Relaxed crystal structures

LiMg2Zr (Fm-3m), relaxed in r2SCAN:
{"group": "Fm-3m", "cell": {"a": 7.006}, "sites": [["Zr", "4a", 0, 0, 0], ["Li", "4b", 0.5, 0.5, 0.5], ["Mg", "8c", 0.25, 0.25, 0.25]]}

LiMg2Zr (P4/mmm), relaxed in r2SCAN:
{"group": "P4/mmm", "cell": {"a": 3.151, "c": 8.657}, "sites": [["Zr", "1a", 0, 0, 0], ["Li", "1b", 0, 0, 0.5], ["Mg", "2h", 0.5, 0.5, 0.2638]]}

LiMg2Zr (P-6m2), relaxed in r2SCAN:
{"group": "P-6m2", "cell": {"a": 3.071, "c": 10.677}, "sites": [["Zr", "1a", 0, 0, 0], ["Li", "1b", 0, 0, 0.5], ["Mg", "2h", "1/3", "2/3", 0.2571]]}

Mg3In (Fm-3m), relaxed in r2SCAN:
{"group": "Fm-3m", "cell": {"a": 7.086}, "sites": [["In", "4a", 0, 0, 0], ["Mg", "4b", 0.5, 0.5, 0.5], ["Mg", "8c", 0.25, 0.25, 0.25]]}

Mg3Ga (Pm-3m), relaxed in PBE:
{"group": "Pm-3m", "cell": {"a": 4.358}, "sites": [["Ga", "1a", 0, 0, 0], ["Mg", "3c", 0, 0.5, 0.5]]}

LiMg2Zr (P4/mmm), relaxed in PBE:
{"group": "P4/mmm", "cell": {"a": 3.119, "c": 8.798}, "sites": [["Zr", "1a", 0, 0, 0], ["Li", "1b", 0, 0, 0.5], ["Mg", "2h", 0.5, 0.5, 0.2609]]}

CaLaMg2 (Fm-3m), relaxed in r2SCAN:
{"group": "Fm-3m", "cell": {"a": 7.954}, "sites": [["La", "4a", 0, 0, 0], ["Ca", "4b", 0.5, 0.5, 0.5], ["Mg", "8c", 0.25, 0.25, 0.25]]}

CaYMg2 (Fm-3m), relaxed in r2SCAN:
{"group": "Fm-3m", "cell": {"a": 7.765}, "sites": [["Y", "4a", 0, 0, 0], ["Ca", "4b", 0.5, 0.5, 0.5], ["Mg", "8c", 0.25, 0.25, 0.25]]}

CaLaMg2 (P4/mmm), relaxed in r2SCAN:
{"group": "P4/mmm", "cell": {"a": 4.011, "c": 7.877}, "sites": [["La", "1a", 0, 0, 0], ["Ca", "1b", 0, 0, 0.5], ["Mg", "2h", 0.5, 0.5, 0.2514]]}
